Relaxed structures: Fm-3m Mg2Sn(110) on Aea2 Si2CN4(100)

2 cells of Mg2Sn(110) on 2 of Si2CN4(100), with [1-10] along [001]; the film is strained by +3.4% and +1.5% in the plane and −1.2% along its normal. The learned potential PET-MAD placed the film on the substrate, for up to three pairs of terminations. DFT then relaxed up to 6 Å on each side of the interface, with the rest of the substrate held and the rest of the film rigid, and the same atoms of each slab alone.

The interface (14 C, 40 Mg, 56 N, 28 Si and 20 Sn atoms), relaxed in r2SCAN+rVV10:
158
Lattice="4.8351 0 0 0 13.9368 0 0 0 53.76" pbc="T T F"
N 4.102 2.68 6.615
N 1.685 9.649 6.615
N 1.886 0.836 7.041
N 4.304 7.804 7.041
Si 2.612 2.332 7.109
N 4.683 5.425 7.102
C 4.548 6.603 7.071
Si 0.195 9.3 7.109
N 2.265 12.393 7.102
C 2.13 13.571 7.071
Si 4.814 3.79 7.631
Si 2.396 10.758 7.631
N 1.663 3.497 7.908
N 4.08 10.465 7.908
N 4.098 3.741 9.247
N 1.68 10.709 9.247
Si 2.419 4.102 9.366
Si 0.001 11.07 9.366
N 2.147 5.763 9.549
N 4.565 12.732 9.549
C 2.201 6.93 9.848
C 4.618 13.898 9.848
N 4.607 1.131 10.135
N 2.189 8.1 10.135
Si 0.004 2.788 10.474
Si 2.422 9.756 10.474
N 1.672 3.189 10.634
N 4.089 10.158 10.634
N 4.098 3.167 11.985
N 1.681 10.136 11.985
Si 2.423 2.816 12.139
Si 0.005 9.784 12.139
N 2.144 1.196 12.524
N 4.561 8.164 12.524
C 2.175 0 12.665
C 4.593 6.968 12.665
N 4.561 5.772 12.806
N 2.144 12.741 12.806
Si 0.005 4.153 13.191
Si 2.423 11.121 13.191
N 1.681 3.801 13.345
N 4.098 10.769 13.345
N 4.098 3.801 14.708
N 1.681 10.769 14.708
Si 2.423 4.153 14.863
Si 0.005 11.121 14.863
N 2.144 5.772 15.247
N 4.561 12.741 15.247
C 4.593 0 15.388
C 2.175 6.968 15.388
N 4.561 1.196 15.53
N 2.144 8.164 15.53
Si 0.005 2.816 15.914
Si 2.423 9.784 15.914
N 1.681 3.167 16.069
N 4.098 10.136 16.069
N 4.098 3.167 17.432
N 1.681 10.136 17.432
Si 2.423 2.816 17.586
Si 0.005 9.784 17.586
N 2.144 1.196 17.971
N 4.561 8.164 17.971
C 2.175 0 18.112
C 4.593 6.968 18.112
N 4.561 5.772 18.253
N 2.144 12.741 18.253
Si 0.005 4.153 18.638
Si 2.423 11.121 18.638
N 1.681 3.801 18.792
N 4.098 10.769 18.792
N 4.027 3.807 20.129
N 1.732 10.766 20.164
Si 2.372 4.236 20.301
Si 0.064 11.166 20.29
N 2.214 5.908 20.528
N 4.708 12.844 20.555
C 4.629 0.068 20.858
C 2.27 7.062 20.867
N 4.495 1.23 21.181
N 2.276 8.216 21.222
Si 4.705 2.905 21.405
Si 2.528 9.89 21.439
N 1.53 3.345 21.544
N 4.22 10.201 21.545
N 3.866 3.421 22.863
N 0.317 5.938 22.941
N 1.825 10.42 22.923
N 2.789 12.992 22.876
C 2.468 0.188 23.063
Si 2.22 3.005 23.084
Si 0.184 9.978 23.092
C 0.279 7.116 23.186
N 2.062 1.302 23.426
N 0.27 8.272 23.615
Si 4.712 4.516 23.91
Si 2.743 11.548 23.949
N 4.231 10.824 24.274
N 1.289 3.611 24.398
Mg 1.252 1.535 25.403
Mg 0.936 7.774 25.724
Sn 3.614 5.859 25.949
Mg 0.003 11.429 26.069
Sn 2.28 12.878 26.185
Mg 1.255 4.451 26.303
Mg 3.435 0.629 28.138
Sn 0.991 2.353 28.241
Sn 0.675 9.317 28.178
Mg 3.479 4.068 28.315
Mg 3.2 7.649 28.284
Mg 2.931 11.073 28.325
Mg 0.82 0.64 30.593
Mg 0.823 4.145 30.593
Sn 3.239 5.876 30.593
Mg 0.82 7.608 30.593
Mg 0.823 11.113 30.593
Sn 3.239 12.845 30.593
Mg 3.241 0.66 32.947
Sn 0.821 2.392 32.947
Mg 3.237 4.124 32.946
Mg 3.241 7.629 32.947
Sn 0.821 9.361 32.947
Mg 3.237 11.093 32.946
Mg 0.82 0.64 35.3
Mg 0.823 4.145 35.301
Sn 3.239 5.876 35.3
Mg 0.82 7.608 35.3
Mg 0.823 11.113 35.301
Sn 3.239 12.845 35.3
Mg 3.241 0.66 37.654
Sn 0.821 2.392 37.654
Mg 3.237 4.124 37.653
Mg 3.241 7.629 37.654
Sn 0.821 9.361 37.654
Mg 3.237 11.093 37.653
Mg 0.82 0.64 40.007
Mg 0.823 4.145 40.008
Sn 3.239 5.876 40.007
Mg 0.82 7.608 40.007
Mg 0.823 11.113 40.008
Sn 3.239 12.845 40.007
Mg 3.241 0.66 42.361
Sn 0.821 2.392 42.361
Mg 3.237 4.124 42.361
Mg 3.241 7.629 42.361
Sn 0.821 9.361 42.361
Mg 3.237 11.093 42.361
Mg 0.822 0.68 44.739
Mg 0.824 4.104 44.741
Sn 3.237 5.877 44.745
Mg 0.822 7.648 44.739
Mg 0.824 11.072 44.741
Sn 3.237 12.845 44.745
Mg 3.24 0.845 46.878
Mg 3.24 3.933 46.876
Mg 3.24 7.814 46.878
Mg 3.24 10.901 46.876
Sn 0.822 2.394 47.158
Sn 0.822 9.362 47.158

The strained slab of Fm-3m Mg2Sn(110) alone (40 Mg and 20 Sn atoms), relaxed in r2SCAN+rVV10:
60
Lattice="4.8351 0 0 0 13.9368 0 0 0 34.56" pbc="T T F"
Sn 3.235 5.913 6.599
Sn 3.235 12.882 6.599
Mg 0.818 0.483 6.881
Mg 0.818 4.364 6.878
Mg 0.818 7.452 6.881
Mg 0.818 11.333 6.878
Mg 3.236 0.654 9.016
Sn 0.815 2.427 9.012
Mg 3.235 4.199 9.018
Mg 3.236 7.623 9.016
Sn 0.815 9.395 9.012
Mg 3.235 11.167 9.018
Mg 0.816 0.674 11.396
Mg 0.819 4.179 11.396
Sn 3.235 5.91 11.396
Mg 0.816 7.643 11.396
Mg 0.819 11.147 11.396
Sn 3.235 12.879 11.396
Mg 3.236 0.695 13.75
Sn 0.817 2.426 13.75
Mg 3.233 4.158 13.749
Mg 3.236 7.663 13.75
Sn 0.817 9.395 13.75
Mg 3.233 11.127 13.749
Mg 0.816 0.674 16.103
Mg 0.819 4.179 16.104
Sn 3.235 5.91 16.103
Mg 0.816 7.643 16.103
Mg 0.819 11.147 16.104
Sn 3.235 12.879 16.103
Mg 3.236 0.695 18.457
Sn 0.817 2.426 18.457
Mg 3.233 4.158 18.456
Mg 3.236 7.663 18.457
Sn 0.817 9.395 18.457
Mg 3.233 11.127 18.456
Mg 0.816 0.674 20.81
Mg 0.819 4.179 20.811
Sn 3.235 5.91 20.81
Mg 0.816 7.643 20.81
Mg 0.819 11.147 20.811
Sn 3.235 12.879 20.81
Mg 3.236 0.695 23.164
Sn 0.817 2.426 23.164
Mg 3.233 4.158 23.163
Mg 3.236 7.663 23.164
Sn 0.817 9.395 23.164
Mg 3.233 11.127 23.163
Mg 0.818 0.714 25.542
Mg 0.819 4.138 25.544
Sn 3.233 5.911 25.548
Mg 0.818 7.682 25.542
Mg 0.819 11.106 25.544
Sn 3.233 12.879 25.548
Mg 3.236 0.879 27.681
Mg 3.236 3.967 27.679
Mg 3.236 7.848 27.681
Mg 3.236 10.935 27.679
Sn 0.817 2.428 27.961
Sn 0.817 9.396 27.961
